Relaxed surfaces of Ba3In2O5Cl2 (I4/mmm)

Miller indices refer to the conventional cell with roughly a = 4.2 Å, c = 24.9 Å. A slab's termination, or an adsorbate's site, needn't be the most stable one. Unless it was free, the lattice is the bulk crystal's, which may come from another functional.

A (001) slab (3 Ba, 2 Cl, 2 In and 5 O atoms), relaxed in r2SCAN+rVV10:
12
Lattice="4.2398 0 0 0 4.2398 0 0 0 26.0273" pbc="T T F"
Cl 0 0 7.895
Ba 2.12 2.12 9.014
O 2.12 0 10.685
O 0 2.12 10.685
In 0 0 10.949
O 0 0 13.014
Ba 2.12 2.12 13.014
In 0 0 15.079
O 2.12 0 15.342
O 0 2.12 15.342
Ba 2.12 2.12 17.013
Cl 0 0 18.132

A (001) slab (6 Ba, 4 Cl, 4 In and 10 O atoms), relaxed in r2SCAN+rVV10 with the first 14 atoms held:
24
Lattice="4.2398 0 0 0 4.2398 0 0 0 38.4709" pbc="T T F"
O 0 0 13.014
Ba 2.12 2.12 13.014
In 0 0 15.076
O 2.12 0 15.345
O 0 2.12 15.345
Ba 2.12 2.12 17.025
Cl 0 0 18.127
Cl 2.12 2.12 20.344
Ba 0 0 21.446
O 2.12 0 23.125
O 0 2.12 23.125
In 2.12 2.12 23.395
Ba 0 0 25.457
O 2.12 2.12 25.457
Cl 0 0 7.895
Ba 2.12 2.12 9.014
O 2.12 0 10.685
O 0 2.12 10.685
In 0 0 10.949
In 2.12 2.12 27.522
O 2.12 0 27.786
O 0 2.12 27.786
Ba 0 0 29.457
Cl 2.12 2.12 30.576
